Relaxed structures from a DFT study of interstitial H in amorphous In-Zn oxide (In:Zn = 1:3)

They can include metastable forms and reference structures, such as a clean host or a free molecule. Learned potentials proposed many of the starting structures, and made any amorphous part.

A periodic cell (HIn18O81Zn54, charge -1), relaxed in r2SCAN:
154
Lattice="12.3963 0 0 0 12.3963 0 0 0 12.3963" pbc="T T T"
O 3.832 9.771 0.016
In 10.035 6.837 0.085
O 1.688 7.2 0.139
O 11.036 8.761 0.213
Zn 5.515 2.185 0.287
Zn 7.358 4.394 0.276
O 1.606 1.497 0.435
O 10.497 2.159 0.394
Zn 5.056 11.263 0.441
O 9.142 5.023 0.657
Zn 3.257 8.116 0.828
Zn 8.697 2.325 1.103
Zn 0.553 5.853 1.143
O 1.149 10.257 1.058
O 4.742 6.737 1.211
Zn 7.134 8.942 1.193
O 4.745 0.662 1.316
Zn 12.262 2.026 1.336
O 5.853 3.796 1.427
O 6.664 10.804 1.418
In 8.603 11.434 1.418
Zn 12.146 11.539 1.376
O 8.733 7.91 1.539
Zn 2.842 0.912 1.836
In 3.964 4.79 1.804
O 12.09 3.915 1.885
O 11.382 6.662 2.123
Zn 10.45 8.912 2.093
O 8.074 0.804 2.194
O 10.405 10.901 2.247
In 10.239 4.735 2.48
O 2.026 5.501 2.537
Zn 6.13 0.431 2.73
O 12.105 0.58 2.732
O 3.32 8.56 2.712
O 8.627 3.438 2.845
Zn 1.98 10.001 2.834
In 5.203 7.659 3.081
O 2.326 2.337 3.2
Zn 1.082 3.907 3.243
O 2.412 11.892 3.275
O 6.842 8.85 3.378
In 6.524 3.963 3.511
O 6.662 6.059 3.465
In 8.365 7.322 3.664
O 4.432 4.343 3.77
Zn 8.519 1.78 3.888
O 0.923 8.624 3.932
Zn 10.738 11.951 3.928
O 6.556 1.957 4.044
In 2.337 7.008 3.988
O 10.072 8.582 3.973
In 11.645 7.152 4.248
In 1.076 0.973 4.281
O 9.914 5.825 4.285
O 5.689 11.741 4.299
Zn 3.675 2.821 4.556
Zn 3.79 11.622 4.672
O 0.102 2.961 4.759
Zn 6.842 10.272 4.757
O 9.948 1.066 4.892
O 4.222 7.173 4.872
O 0.836 5.944 5.075
O 8.664 10.897 5.052
O 11.837 10.986 5.367
O 4.036 1.148 5.483
Zn 5.952 6.167 5.499
Zn 5.965 0.894 5.604
O 3.032 10.142 5.621
Zn 10.806 2.635 5.716
O 7.79 7.01 5.736
In 10.181 9.638 5.812
O 6.287 4.243 5.926
In 1.036 9.52 5.919
Zn 1.032 4.141 5.965
Zn 9.12 5.62 6.132
Zn 8.724 0.081 6.184
O 11.742 8.154 6.206
O 1.264 0.68 6.314
O 9.302 3.714 6.326
O 2.927 3.551 6.418
O 6.028 9.787 6.578
In 4.041 8.648 6.673
O 7.32 1.164 6.9
Zn 4.691 4.284 6.894
Zn 7.587 3.12 6.996
Zn 0.431 6.707 7.118
Zn 12.268 11.983 7.121
O 5.297 7.079 7.182
O 2.077 7.907 7.192
In 2.981 1.413 7.26
In 7.226 8.208 7.353
O 9.222 8.853 7.502
O 10.053 11.782 7.459
O 11.315 2.46 7.652
O 0.435 4.814 7.682
O 1.053 10.447 7.908
O 9.714 5.954 8.003
Zn 10.813 4.325 8.054
Zn 5.582 10.856 8.233
O 4.199 12.383 8.296
Zn 10.408 0.946 8.511
Zn 2.319 4.376 8.454
Zn 9.157 10.515 8.604
O 4.318 4.73 8.709
Zn 10.373 7.781 8.838
O 4.098 9.601 8.793
Zn 2.721 11.06 8.812
Zn 0.359 2.211 8.878
O 7.197 3.58 8.944
Zn 1.444 8.562 8.925
O 2.284 2.407 8.967
Zn 5.047 6.573 9.011
O 12.277 7.324 9.008
O 12.222 0.221 9.113
O 7.016 7.076 9.107
O 7.349 10.127 9.245
In 8.292 5.425 9.606
Zn 12.279 10.71 9.584
O 10.592 9.774 9.683
In 7.413 1.67 9.94
O 9.505 1.61 10
H 9.735 3.122 9.961
O 10.009 4.098 10.022
Zn 5.449 3.852 10.052
Zn 4.27 0.533 10.247
O 1.775 4.965 10.201
Zn 0.142 5.937 10.229
Zn 7.721 8.423 10.375
O 2.43 12.127 10.546
O 4.227 7.24 10.62
O 9.261 7.204 10.562
O 1.177 9.54 10.575
Zn 7.234 11.546 10.631
Zn 4.71 9.283 10.694
O 0.209 2.572 10.822
O 5.344 11.404 10.902
O 4.458 2.354 10.969
Zn 0.716 0.602 11.106
O 6.567 5.195 11.091
In 2.291 2.998 11.236
Zn 2.837 6.102 11.321
Zn 10.208 0.704 11.512
Zn 10.423 10.221 11.52
Zn 11.136 3.707 11.677
O 8.885 11.461 11.747
O 6.457 8.551 11.809
Zn 2.248 10.72 11.845
O 11.726 5.58 11.904
Zn 5.707 6.736 11.883
O 11.67 11.856 11.878
O 7.385 2.42 12.035
Zn 0.526 8.702 12.249
O 3.142 4.47 12.393

A periodic cell (HIn18O81Zn54, charge -1), relaxed in HSE06:
154
Lattice="12.3963 0 0 0 12.3963 0 0 0 12.3963" pbc="T T T"
O 3.135 4.464 0.011
O 3.834 9.774 0.027
In 10.031 6.84 0.077
O 1.692 7.204 0.145
O 11.027 8.753 0.211
Zn 5.518 2.196 0.279
Zn 7.357 4.407 0.26
O 1.611 1.507 0.442
O 10.506 2.162 0.395
Zn 5.082 11.258 0.438
O 9.139 5.044 0.668
Zn 3.261 8.119 0.842
Zn 8.706 2.334 1.106
Zn 0.55 5.864 1.149
O 1.147 10.249 1.07
O 4.746 6.736 1.225
Zn 7.132 8.933 1.2
O 4.754 0.665 1.308
Zn 12.263 2.029 1.35
O 5.847 3.816 1.414
O 6.689 10.8 1.421
In 8.607 11.45 1.407
Zn 12.141 11.53 1.377
O 8.734 7.902 1.548
Zn 2.852 0.917 1.84
In 3.961 4.8 1.802
O 12.072 3.917 1.905
O 11.386 6.666 2.135
Zn 10.438 8.907 2.094
O 8.079 0.806 2.184
O 10.39 10.899 2.244
In 10.233 4.754 2.474
O 2.031 5.505 2.543
Zn 6.132 0.43 2.726
O 12.119 0.568 2.744
O 3.321 8.547 2.725
O 8.629 3.454 2.839
Zn 1.988 9.996 2.842
In 5.191 7.637 3.099
O 2.323 2.341 3.203
Zn 1.073 3.917 3.249
O 2.418 11.895 3.281
O 6.819 8.829 3.373
In 6.518 3.967 3.483
O 6.664 6.054 3.475
O 4.439 4.332 3.748
In 8.358 7.324 3.662
Zn 8.515 1.792 3.87
O 0.926 8.615 3.945
Zn 10.752 11.943 3.933
O 6.552 1.974 4.017
In 2.327 7.006 3.99
O 10.067 8.569 3.976
In 11.642 7.149 4.247
In 1.091 0.982 4.275
O 9.907 5.833 4.272
O 5.687 11.742 4.295
Zn 3.67 2.826 4.556
Zn 3.788 11.62 4.687
O 0.114 2.955 4.769
Zn 6.834 10.268 4.753
O 9.938 1.064 4.874
O 4.204 7.151 4.871
O 0.827 5.935 5.057
O 8.658 10.872 5.072
O 11.822 10.957 5.378
O 4.035 1.152 5.491
Zn 5.964 6.162 5.502
Zn 5.966 0.911 5.578
O 3.025 10.124 5.62
Zn 10.811 2.611 5.718
O 7.79 7.022 5.73
In 10.176 9.617 5.805
O 6.278 4.242 5.932
In 1.031 9.506 5.923
Zn 1.03 4.142 5.978
Zn 9.125 5.634 6.127
Zn 8.739 0.069 6.182
O 11.738 8.142 6.195
O 1.272 0.66 6.294
O 2.929 3.545 6.412
O 9.331 3.73 6.354
O 6.017 9.774 6.58
In 4.032 8.642 6.675
O 7.333 1.178 6.856
Zn 4.683 4.286 6.899
Zn 7.596 3.124 6.991
Zn 0.426 6.705 7.119
Zn 12.271 11.974 7.118
O 5.292 7.089 7.174
O 2.07 7.908 7.184
In 2.97 1.406 7.251
In 7.224 8.212 7.342
O 9.218 8.851 7.493
O 10.057 11.798 7.472
O 11.332 2.45 7.647
O 0.435 4.817 7.688
O 1.048 10.436 7.905
Zn 10.783 4.309 8.032
O 9.701 5.959 8.006
Zn 5.57 10.844 8.237
O 4.179 12.384 8.289
Zn 10.421 0.953 8.526
Zn 2.323 4.367 8.466
Zn 9.167 10.508 8.594
O 4.321 4.738 8.711
Zn 10.366 7.777 8.844
O 4.088 9.595 8.793
Zn 2.716 11.058 8.82
Zn 0.366 2.204 8.887
Zn 1.42 8.561 8.919
O 2.291 2.401 8.952
O 7.211 3.584 8.952
Zn 5.052 6.578 9.007
O 12.272 7.315 9.013
O 12.234 0.22 9.113
O 7.021 7.081 9.085
O 7.354 10.133 9.241
In 8.291 5.436 9.598
Zn 12.278 10.713 9.587
O 10.592 9.776 9.687
O 9.526 1.632 10.01
In 7.441 1.689 9.955
H 9.743 3.139 9.964
Zn 5.456 3.856 10.046
O 10.009 4.11 10.017
Zn 4.267 0.53 10.241
O 1.781 4.958 10.211
Zn 0.141 5.916 10.223
Zn 7.706 8.424 10.363
O 4.226 7.237 10.621
O 9.247 7.2 10.569
O 1.171 9.539 10.577
Zn 7.231 11.565 10.608
O 2.428 12.121 10.557
Zn 4.706 9.285 10.702
O 0.231 2.579 10.827
O 5.341 11.4 10.9
O 4.451 2.361 10.964
Zn 0.726 0.608 11.117
O 6.573 5.212 11.078
In 2.298 3.003 11.244
Zn 2.836 6.098 11.333
Zn 10.211 0.704 11.517
Zn 10.424 10.223 11.522
Zn 11.14 3.708 11.672
O 6.463 8.547 11.814
Zn 2.247 10.702 11.845
O 8.891 11.467 11.753
O 11.719 5.587 11.906
Zn 5.698 6.744 11.882
O 11.678 11.858 11.88
O 7.394 2.442 12.04
Zn 0.522 8.703 12.254
